Relaxed surfaces of ZnNi7Cu4 (P63)

Miller indices refer to the conventional cell with roughly a = 4.3 Å, c = 16.4 Å. A slab's termination, or an adsorbate's site, needn't be the most stable one. Unless it was free, the lattice is the bulk crystal's, which may come from another functional.

A (0001) slab (8 Cu, 14 Ni and 2 Zn atoms, net moment 8.2 μB), relaxed in r2SCAN with the first 12 atoms held:
24
Lattice="4.3137 0 0 -2.1569 3.7358 0 0 0 28.4163" pbc="T T F"
Ni -0.713 1.243 11.103
Ni 1.437 2.497 11.103
Ni -0.724 3.732 11.103
Cu 0.719 1.252 13.165
Cu -1.433 2.487 13.165
Cu 0.713 3.733 13.165
Zn 0 0 15.264
Cu 2.157 1.245 15.251
Ni 0 2.491 15.267
Ni -0.711 1.261 17.306
Ni 1.42 2.489 17.306
Ni -0.709 3.721 17.306
Zn 0 0 6.969
Cu 0 2.491 7.09
Ni 2.157 1.245 7.166
Ni 2.877 0.012 9.125
Ni 0.729 1.238 9.125
Ni 2.865 2.485 9.125
Ni 2.88 0.004 19.283
Ni 0.721 1.24 19.283
Ni 2.87 2.492 19.283
Cu -0.719 1.246 21.327
Cu 1.437 2.49 21.327
Cu -0.718 3.735 21.327
